Relaxed surfaces of Zr6ON (R32)

Miller indices refer to the conventional cell with roughly a = 5.7 Å, c = 31.4 Å. A slab's termination, or an adsorbate's site, needn't be the most stable one. Unless it was free, the lattice is the bulk crystal's, which may come from another functional.

A (0001) slab with N added as an adsorbate (3 N, 2 O and 12 Zr atoms), relaxed in RPBE with the first 9 atoms held:
17
Lattice="5.6937 0 0 -2.8468 4.9309 0 0 0 24.2186" pbc="T T F"
O 0 0 6.622
Zr 3.859 0.045 7.618
Zr 0.957 1.566 7.618
Zr 3.725 3.319 7.618
O 2.847 1.644 8.872
Zr 1.849 0.05 10.214
Zr 4.726 1.576 10.214
Zr 1.965 3.305 10.214
N 0 0 11.514
Zr 0.86 1.642 12.874
Zr -1.854 3.365 12.874
Zr 0.995 4.855 12.874
N 0 3.288 14.147
Zr 1.967 0.009 15.493
Zr 4.703 1.7 15.496
Zr 1.871 3.226 15.493
N 2.846 1.645 16.387

A (0001) slab with N added as an adsorbate (3 N, 2 O and 12 Zr atoms), relaxed in RPBE with the first 9 atoms held:
17
Lattice="5.6937 0 0 -2.8468 4.9309 0 0 0 24.2186" pbc="T T F"
O 0 0 6.622
Zr 3.859 0.045 7.618
Zr 0.957 1.566 7.618
Zr 3.725 3.319 7.618
O 2.847 1.644 8.872
Zr 1.849 0.05 10.214
Zr 4.726 1.576 10.214
Zr 1.965 3.305 10.214
N 0 0 11.514
Zr 0.891 1.659 12.792
Zr -1.868 3.358 12.854
Zr 1.018 4.856 12.895
N 0.009 3.269 14.17
Zr -0.932 1.765 15.489
Zr -0.969 4.908 15.476
Zr 1.726 3.266 15.601
N 0.901 1.59 16.42

A (11-26) slab (6 N, 6 O and 36 Zr atoms), relaxed in RPBE with the first 16 atoms held:
48
Lattice="9.8617 0 0 3.2872 11.9976 0 0 0 21.5158" pbc="T T F"
O 6.574 2.737 10.014
N 11.505 8.721 10.006
Zr 6.507 0.664 11.031
Zr 9.912 0.679 11.005
Zr 4.998 6.686 11.043
Zr 11.456 6.7 11.017
Zr 3.305 0.623 11.107
Zr 8.201 6.645 11.119
O 9.862 5.046 11.258
N 8.218 11.059 11.266
Zr 8.218 3.461 11.435
Zr 9.862 9.482 11.394
Zr 1.608 3.431 11.489
Zr 4.966 3.431 11.489
Zr 3.211 9.419 11.51
Zr 6.65 9.419 11.51
O 1.646 4.03 7.831
N 6.619 9.902 8.27
Zr 1.488 2.064 8.526
O 4.94 6.35 8.548
Zr 6.552 7.924 8.544
N 9.819 0.456 8.59
Zr 4.871 2.045 8.706
Zr 8.221 1.955 8.714
Zr 3.284 7.981 8.724
Zr 9.931 8.047 8.664
Zr 3.27 4.831 8.898
Zr 4.87 10.849 8.929
Zr 9.909 4.792 8.978
Zr 11.633 10.772 9.024
Zr 8.256 10.899 9.018
Zr 6.437 4.739 9.057
O 1.634 1.364 12.505
N 6.567 7.356 12.503
Zr 3.326 5.349 13.459
Zr 6.455 5.337 13.475
Zr 9.886 5.317 13.509
Zr 4.797 11.3 13.49
Zr 8.226 11.32 13.473
Zr 11.625 11.291 13.51
Zr 3.279 2.144 13.811
Zr 6.533 2.076 13.824
Zr 4.945 8.131 13.84
Zr 9.852 2.059 13.891
O 4.904 3.67 13.95
Zr 8.196 8.009 13.857
Zr 11.568 8.117 13.882
N 3.31 9.679 13.928

A (11-26) slab (6 N, 6 O and 36 Zr atoms), relaxed in RPBE with the first 18 atoms held:
48
Lattice="9.8617 0 0 3.2872 11.9976 0 0 0 21.5158" pbc="T T F"
O 1.646 4.03 6.581
N 6.619 9.902 7.02
N 9.819 0.456 7.34
Zr 1.488 2.064 7.276
O 4.94 6.35 7.298
Zr 6.552 7.924 7.294
Zr 9.931 8.047 7.414
Zr 4.871 2.045 7.456
Zr 8.221 1.955 7.464
Zr 3.284 7.981 7.474
Zr 3.27 4.831 7.648
Zr 9.909 4.792 7.728
Zr 4.87 10.849 7.679
Zr 6.437 4.739 7.807
Zr 11.633 10.772 7.774
Zr 8.256 10.899 7.768
O 6.574 2.737 8.764
N 11.505 8.721 8.756
Zr 11.472 6.663 9.745
Zr 3.3 0.667 9.802
Zr 6.514 0.68 9.792
Zr 9.897 0.652 9.756
Zr 5.001 6.672 9.772
Zr 8.197 6.651 9.824
O 9.844 5.046 9.989
N 8.217 11.057 10.003
Zr 4.918 3.467 10.228
Zr 3.205 9.433 10.236
Zr 9.872 9.456 10.181
Zr 1.549 3.414 10.266
Zr 8.169 3.455 10.255
Zr 6.652 9.422 10.254
N 6.562 7.354 11.234
O 1.614 1.356 11.251
Zr 6.443 5.347 12.22
Zr 9.878 5.332 12.244
Zr 3.308 5.354 12.208
Zr 4.795 11.3 12.222
Zr 8.205 11.329 12.204
Zr 11.622 11.283 12.273
Zr 9.821 2.046 12.649
Zr 3.257 2.143 12.551
Zr 6.493 2.079 12.582
Zr 8.18 8.011 12.594
Zr 4.935 8.134 12.571
Zr 11.568 8.113 12.621
O 4.876 3.675 12.7
N 3.308 9.677 12.667

A (11-26) slab (6 N, 6 O and 36 Zr atoms), relaxed in RPBE with the first 30 atoms held:
48
Lattice="9.8617 0 0 3.2872 11.9976 0 0 0 21.5158" pbc="T T F"
O 4.904 3.67 6.316
N 3.31 9.679 6.338
Zr 6.533 2.076 6.441
Zr 9.852 2.059 6.375
Zr 8.196 8.009 6.409
Zr 4.945 8.131 6.425
Zr 11.568 8.117 6.384
Zr 3.279 2.144 6.455
Zr 3.326 5.349 6.806
Zr 6.455 5.337 6.79
Zr 9.886 5.317 6.757
Zr 4.797 11.3 6.776
Zr 8.226 11.32 6.793
Zr 11.625 11.291 6.756
O 1.634 1.364 7.761
N 6.567 7.356 7.763
Zr 1.608 3.431 8.776
Zr 4.966 3.431 8.776
Zr 8.218 3.461 8.831
Zr 3.211 9.419 8.756
Zr 6.65 9.419 8.756
Zr 9.862 9.482 8.872
O 9.862 5.046 9.007
N 8.218 11.059 9
Zr 8.201 6.645 9.146
Zr 3.305 0.623 9.159
Zr 6.507 0.664 9.235
Zr 4.998 6.686 9.222
Zr 11.456 6.7 9.249
Zr 9.912 0.679 9.261
O 6.562 2.734 10.255
N 11.534 8.748 10.259
Zr 6.433 4.738 11.21
Zr 11.637 10.782 11.246
Zr 8.263 10.9 11.247
Zr 9.906 4.794 11.289
Zr 4.876 10.857 11.338
Zr 3.268 4.837 11.37
Zr 3.297 7.988 11.542
Zr 4.865 2.044 11.563
Zr 8.219 1.96 11.551
Zr 9.952 8.053 11.597
N 9.821 0.463 11.676
Zr 1.487 2.07 11.741
O 4.945 6.353 11.72
Zr 6.564 7.922 11.718
N 6.624 9.902 11.988
O 1.644 4.037 12.437

A (11-26) slab with N added as an adsorbate (7 N, 6 O and 36 Zr atoms), relaxed in RPBE with the first 18 atoms held:
49
Lattice="9.8617 0 0 3.2872 11.9976 0 0 0 21.5158" pbc="T T F"
O 1.646 4.03 6.581
N 6.619 9.902 7.02
N 9.819 0.456 7.34
Zr 1.488 2.064 7.276
O 4.94 6.35 7.298
Zr 6.552 7.924 7.294
Zr 9.931 8.047 7.414
Zr 4.871 2.045 7.456
Zr 8.221 1.955 7.464
Zr 3.284 7.981 7.474
Zr 3.27 4.831 7.648
Zr 9.909 4.792 7.728
Zr 4.87 10.849 7.679
Zr 6.437 4.739 7.807
Zr 11.633 10.772 7.774
Zr 8.256 10.899 7.768
O 6.574 2.737 8.764
N 11.505 8.721 8.756
Zr 3.312 0.662 9.838
Zr 6.516 0.691 9.787
Zr 9.895 0.656 9.759
Zr 5.007 6.662 9.776
Zr 8.201 6.66 9.812
Zr 11.467 6.662 9.76
O 9.84 5.05 9.981
N 8.227 11.054 10.006
Zr 4.919 3.463 10.227
Zr 3.234 9.428 10.229
Zr 9.909 9.477 10.184
Zr 1.554 3.42 10.263
Zr 8.17 3.466 10.258
Zr 6.646 9.416 10.258
O 1.604 1.357 11.261
N 6.579 7.358 11.257
Zr 3.337 5.329 12.182
Zr 6.459 5.341 12.216
Zr 9.87 5.314 12.235
Zr 8.314 11.225 12.213
Zr 4.76 11.307 12.24
Zr 11.527 11.236 12.275
Zr 6.481 2.082 12.565
Zr 3.245 2.162 12.557
Zr 4.93 8.119 12.556
Zr 8.243 8.087 12.556
N 9.884 9.677 12.6
Zr 9.826 2.082 12.653
O 4.882 3.683 12.703
Zr 11.501 8.214 12.661
N 3.282 9.673 12.664

A (11-26) slab with N added as an adsorbate (7 N, 6 O and 36 Zr atoms), relaxed in RPBE with the first 30 atoms held:
49
Lattice="9.8617 0 0 3.2872 11.9976 0 0 0 21.5158" pbc="T T F"
O 4.904 3.67 6.316
N 3.31 9.679 6.338
Zr 6.533 2.076 6.441
Zr 9.852 2.059 6.375
Zr 8.196 8.009 6.409
Zr 4.945 8.131 6.425
Zr 11.568 8.117 6.384
Zr 3.279 2.144 6.455
Zr 3.326 5.349 6.806
Zr 6.455 5.337 6.79
Zr 9.886 5.317 6.757
Zr 4.797 11.3 6.776
Zr 8.226 11.32 6.793
Zr 11.625 11.291 6.756
O 1.634 1.364 7.761
N 6.567 7.356 7.763
Zr 1.608 3.431 8.776
Zr 4.966 3.431 8.776
Zr 8.218 3.461 8.831
Zr 3.211 9.419 8.756
Zr 6.65 9.419 8.756
Zr 9.862 9.482 8.872
O 9.862 5.046 9.007
N 8.218 11.059 9
Zr 8.201 6.645 9.146
Zr 3.305 0.623 9.159
Zr 6.507 0.664 9.235
Zr 4.998 6.686 9.222
Zr 11.456 6.7 9.249
Zr 9.912 0.679 9.261
O 6.555 2.765 10.268
N 11.514 8.744 10.275
Zr 6.595 4.822 11.206
Zr 11.633 10.778 11.245
Zr 9.837 4.865 11.296
Zr 4.861 10.865 11.324
Zr 8.25 10.895 11.259
Zr 3.282 4.852 11.377
Zr 4.854 2.048 11.544
Zr 8.211 1.962 11.548
Zr 3.244 7.974 11.544
N 8.222 6.411 11.63
Zr 9.844 7.986 11.551
N 9.81 0.463 11.679
Zr 1.475 2.073 11.745
O 4.944 6.394 11.725
Zr 6.591 7.872 11.695
N 6.596 9.894 11.949
O 1.636 4.037 12.395

A (0001) slab with H added as an adsorbate (1 H, 2 N, 2 O and 12 Zr atoms), relaxed in RPBE with the first 9 atoms held:
17
Lattice="5.6937 0 0 -2.8468 4.9309 0 0 0 24.2186" pbc="T T F"
O 0 0 6.622
Zr 3.859 0.045 7.618
Zr 0.957 1.566 7.618
Zr 3.725 3.319 7.618
O 2.847 1.644 8.872
Zr 1.849 0.05 10.214
Zr 4.726 1.576 10.214
Zr 1.965 3.305 10.214
N 0 0 11.514
Zr 0.866 1.633 12.876
Zr -1.866 3.364 12.876
Zr 0.999 4.864 12.876
N 0 3.287 14.158
Zr -0.972 1.73 15.432
Zr 1.834 3.224 15.432
Zr -0.862 4.907 15.432
H 2.847 1.644 16.462

A (0001) slab with H added as an adsorbate (1 H, 2 N, 2 O and 12 Zr atoms), relaxed in RPBE with the first 9 atoms held:
17
Lattice="5.6937 0 0 -2.8468 4.9309 0 0 0 24.2186" pbc="T T F"
O 0 0 6.622
Zr 3.859 0.045 7.618
Zr 0.957 1.566 7.618
Zr 3.725 3.319 7.618
O 2.847 1.644 8.872
Zr 1.849 0.05 10.214
Zr 4.726 1.576 10.214
Zr 1.965 3.305 10.214
N 0 0 11.514
Zr 0.861 1.638 12.865
Zr -1.864 3.36 12.878
Zr 0.995 4.853 12.881
N -0.005 3.292 14.16
Zr 1.902 0 15.407
Zr -0.917 1.711 15.432
Zr 1.814 3.249 15.454
H 0.911 1.651 16.485

A (0001) slab with H added as an adsorbate (1 H, 2 N, 2 O and 12 Zr atoms), relaxed in RPBE with the first 9 atoms held:
17
Lattice="5.6937 0 0 -2.8468 4.9309 0 0 0 24.2186" pbc="T T F"
O 0 0 6.622
Zr 3.859 0.045 7.618
Zr 0.957 1.566 7.618
Zr 3.725 3.319 7.618
O 2.847 1.644 8.872
Zr 1.849 0.05 10.214
Zr 4.726 1.576 10.214
Zr 1.965 3.305 10.214
N 0 0 11.514
Zr 0.868 1.637 12.873
Zr -1.863 3.361 12.873
Zr 0.995 4.865 12.873
N 0 3.288 14.123
Zr -0.91 1.729 15.459
Zr 1.803 3.278 15.46
Zr -0.895 4.855 15.459
H -0.003 3.289 16.659

A (0001) slab with OH added as an adsorbate (1 H, 2 N, 3 O and 12 Zr atoms), relaxed in RPBE with the first 9 atoms held:
18
Lattice="5.6937 0 0 -2.8468 4.9309 0 0 0 24.2186" pbc="T T F"
O 0 0 6.622
Zr 3.859 0.045 7.618
Zr 0.957 1.566 7.618
Zr 3.725 3.319 7.618
O 2.847 1.644 8.872
Zr 1.849 0.05 10.214
Zr 4.726 1.576 10.214
Zr 1.965 3.305 10.214
N 0 0 11.514
Zr 0.869 1.631 12.875
Zr -1.869 3.363 12.875
Zr 1 4.868 12.875
N 0 3.287 14.148
Zr -0.887 1.68 15.423
Zr 1.836 3.322 15.423
Zr -0.948 4.86 15.423
O -2.847 4.93 16.694
H 0 0 17.666

A (0001) slab with OH added as an adsorbate (1 H, 2 N, 3 O and 12 Zr atoms), relaxed in RPBE with the first 9 atoms held:
18
Lattice="5.6937 0 0 -2.8468 4.9309 0 0 0 24.2186" pbc="T T F"
O 0 0 6.622
Zr 3.859 0.045 7.618
Zr 0.957 1.566 7.618
Zr 3.725 3.319 7.618
O 2.847 1.644 8.872
Zr 1.849 0.05 10.214
Zr 4.726 1.576 10.214
Zr 1.965 3.305 10.214
N 0 0 11.514
Zr 0.853 1.635 12.877
Zr -1.879 3.341 12.868
Zr 0.998 4.851 12.875
N -0.03 3.31 14.154
Zr 1.907 0 15.419
Zr -0.927 1.744 15.454
Zr 1.776 3.271 15.464
O 0.931 1.597 16.767
H 0.914 1.617 17.739

A (0001) slab with OH added as an adsorbate (1 H, 2 N, 3 O and 12 Zr atoms), relaxed in RPBE with the first 9 atoms held:
18
Lattice="5.6937 0 0 -2.8468 4.9309 0 0 0 24.2186" pbc="T T F"
O 0 0 6.622
Zr 3.859 0.045 7.618
Zr 0.957 1.566 7.618
Zr 3.725 3.319 7.618
O 2.847 1.644 8.872
Zr 1.849 0.05 10.214
Zr 4.726 1.576 10.214
Zr 1.965 3.305 10.214
N 0 0 11.514
Zr 0.866 1.639 12.874
Zr -1.861 3.362 12.874
Zr 0.995 4.862 12.874
N 0 3.287 14.15
Zr -0.935 1.685 15.43
Zr 1.855 3.279 15.43
Zr -0.921 4.899 15.43
O -0.001 3.287 16.776
H -0.001 3.287 17.746

A (11-26) slab with H added as an adsorbate (1 H, 6 N, 6 O and 36 Zr atoms), relaxed in RPBE with the first 18 atoms held:
49
Lattice="9.8617 0 0 3.2872 11.9976 0 0 0 21.5158" pbc="T T F"
O 1.646 4.03 6.581
N 6.619 9.902 7.02
N 9.819 0.456 7.34
Zr 1.488 2.064 7.276
O 4.94 6.35 7.298
Zr 6.552 7.924 7.294
Zr 9.931 8.047 7.414
Zr 4.871 2.045 7.456
Zr 8.221 1.955 7.464
Zr 3.284 7.981 7.474
Zr 3.27 4.831 7.648
Zr 9.909 4.792 7.728
Zr 4.87 10.849 7.679
Zr 6.437 4.739 7.807
Zr 11.633 10.772 7.774
Zr 8.256 10.899 7.768
O 6.574 2.737 8.764
N 11.505 8.721 8.756
Zr 11.472 6.665 9.746
Zr 9.894 0.644 9.758
Zr 3.301 0.666 9.801
Zr 6.516 0.681 9.793
Zr 5.007 6.675 9.77
Zr 8.194 6.653 9.814
O 9.843 5.041 9.996
N 8.218 11.057 10.002
Zr 4.922 3.465 10.231
Zr 3.209 9.428 10.236
Zr 6.644 9.428 10.246
Zr 9.872 9.458 10.18
Zr 1.555 3.408 10.252
Zr 8.169 3.461 10.256
N 6.564 7.367 11.242
O 1.61 1.356 11.252
Zr 6.433 5.339 12.212
Zr 3.307 5.369 12.187
Zr 9.899 5.355 12.23
Zr 4.795 11.302 12.221
Zr 8.199 11.323 12.202
Zr 11.616 11.273 12.271
Zr 3.245 2.158 12.55
Zr 6.485 2.079 12.581
Zr 9.813 2.056 12.646
Zr 8.189 8.009 12.573
Zr 4.936 8.128 12.579
O 4.869 3.685 12.699
Zr 11.556 8.129 12.655
N 3.314 9.664 12.661
H 9.89 7.083 13.524

A (11-26) slab with H added as an adsorbate (1 H, 6 N, 6 O and 36 Zr atoms), relaxed in RPBE with the first 18 atoms held:
49
Lattice="9.8617 0 0 3.2872 11.9976 0 0 0 21.5158" pbc="T T F"
O 1.646 4.03 6.581
N 6.619 9.902 7.02
N 9.819 0.456 7.34
Zr 1.488 2.064 7.276
O 4.94 6.35 7.298
Zr 6.552 7.924 7.294
Zr 9.931 8.047 7.414
Zr 4.871 2.045 7.456
Zr 8.221 1.955 7.464
Zr 3.284 7.981 7.474
Zr 3.27 4.831 7.648
Zr 9.909 4.792 7.728
Zr 4.87 10.849 7.679
Zr 6.437 4.739 7.807
Zr 11.633 10.772 7.774
Zr 8.256 10.899 7.768
O 6.574 2.737 8.764
N 11.505 8.721 8.756
Zr 11.482 6.671 9.749
Zr 3.306 0.67 9.8
Zr 6.517 0.676 9.79
Zr 9.905 0.663 9.755
Zr 8.189 6.638 9.809
Zr 4.982 6.658 9.779
O 9.841 5.05 10.009
N 8.22 11.055 10.002
Zr 8.182 3.442 10.248
Zr 4.928 3.472 10.231
Zr 6.642 9.424 10.241
Zr 9.868 9.449 10.186
Zr 3.208 9.451 10.232
Zr 1.572 3.425 10.27
N 6.554 7.349 11.227
O 1.622 1.356 11.254
Zr 6.439 5.334 12.209
Zr 9.937 5.373 12.249
Zr 4.801 11.301 12.217
Zr 8.2 11.323 12.202
Zr 3.279 5.335 12.328
Zr 11.616 11.296 12.266
Zr 3.269 2.147 12.55
Zr 6.5 2.074 12.579
Zr 9.833 2.069 12.634
Zr 8.179 8.005 12.555
Zr 4.936 8.137 12.558
O 4.891 3.678 12.702
Zr 11.624 8.082 12.65
N 3.301 9.691 12.665
H 11.501 6.114 13.471

A (11-26) slab with OH added as an adsorbate (1 H, 6 N, 7 O and 36 Zr atoms), relaxed in RPBE with the first 18 atoms held:
50
Lattice="9.8617 0 0 3.2872 11.9976 0 0 0 21.5158" pbc="T T F"
O 1.646 4.03 6.581
N 6.619 9.902 7.02
N 9.819 0.456 7.34
Zr 1.488 2.064 7.276
O 4.94 6.35 7.298
Zr 6.552 7.924 7.294
Zr 9.931 8.047 7.414
Zr 4.871 2.045 7.456
Zr 8.221 1.955 7.464
Zr 3.284 7.981 7.474
Zr 3.27 4.831 7.648
Zr 9.909 4.792 7.728
Zr 4.87 10.849 7.679
Zr 6.437 4.739 7.807
Zr 11.633 10.772 7.774
Zr 8.256 10.899 7.768
O 6.574 2.737 8.764
N 11.505 8.721 8.756
Zr 3.299 0.668 9.796
Zr 6.515 0.679 9.792
Zr 9.897 0.651 9.754
Zr 5.004 6.679 9.762
Zr 8.198 6.656 9.829
Zr 11.475 6.667 9.756
O 9.845 5.036 9.996
N 8.218 11.057 9.998
Zr 1.561 3.41 10.245
Zr 4.925 3.459 10.227
Zr 8.169 3.458 10.249
Zr 3.204 9.434 10.235
Zr 6.64 9.433 10.242
Zr 9.87 9.453 10.194
N 6.553 7.368 11.229
O 1.612 1.358 11.252
Zr 6.433 5.344 12.198
Zr 9.887 5.333 12.219
Zr 3.331 5.365 12.168
Zr 4.799 11.304 12.219
Zr 8.189 11.327 12.198
Zr 11.617 11.293 12.268
Zr 3.244 2.161 12.548
Zr 6.491 2.088 12.577
Zr 9.818 2.072 12.643
Zr 8.143 8.03 12.599
Zr 4.928 8.126 12.581
O 4.873 3.689 12.691
Zr 11.566 8.17 12.678
N 3.312 9.679 12.66
O 9.876 7.153 13.765
H 9.827 6.925 14.709

A (11-26) slab with OH added as an adsorbate (1 H, 6 N, 7 O and 36 Zr atoms), relaxed in RPBE with the first 18 atoms held:
50
Lattice="9.8617 0 0 3.2872 11.9976 0 0 0 21.5158" pbc="T T F"
O 1.646 4.03 6.581
N 6.619 9.902 7.02
N 9.819 0.456 7.34
Zr 1.488 2.064 7.276
O 4.94 6.35 7.298
Zr 6.552 7.924 7.294
Zr 9.931 8.047 7.414
Zr 4.871 2.045 7.456
Zr 8.221 1.955 7.464
Zr 3.284 7.981 7.474
Zr 3.27 4.831 7.648
Zr 9.909 4.792 7.728
Zr 4.87 10.849 7.679
Zr 6.437 4.739 7.807
Zr 11.633 10.772 7.774
Zr 8.256 10.899 7.768
O 6.574 2.737 8.764
N 11.505 8.721 8.756
Zr 11.472 6.658 9.738
Zr 9.895 0.638 9.77
Zr 3.304 0.669 9.847
Zr 6.519 0.677 9.787
Zr 5.01 6.683 9.769
Zr 8.199 6.658 9.82
O 9.84 5.045 9.984
N 8.209 11.059 9.993
Zr 4.913 3.475 10.216
Zr 8.162 3.473 10.234
Zr 3.207 9.428 10.227
Zr 9.866 9.456 10.163
Zr 1.543 3.412 10.3
Zr 6.65 9.427 10.27
N 6.569 7.359 11.239
O 1.603 1.348 11.272
Zr 6.463 5.348 12.208
Zr 9.864 5.335 12.239
Zr 3.317 5.363 12.197
Zr 8.292 11.314 12.193
Zr 11.578 11.274 12.212
Zr 4.758 11.298 12.301
Zr 6.48 2.064 12.594
Zr 9.755 2.082 12.626
Zr 3.284 2.176 12.619
Zr 8.178 8.021 12.608
Zr 4.939 8.143 12.57
Zr 11.56 8.124 12.615
O 4.866 3.684 12.676
N 3.3 9.684 12.664
O 1.655 1.167 13.814
H 1.702 1.036 14.774
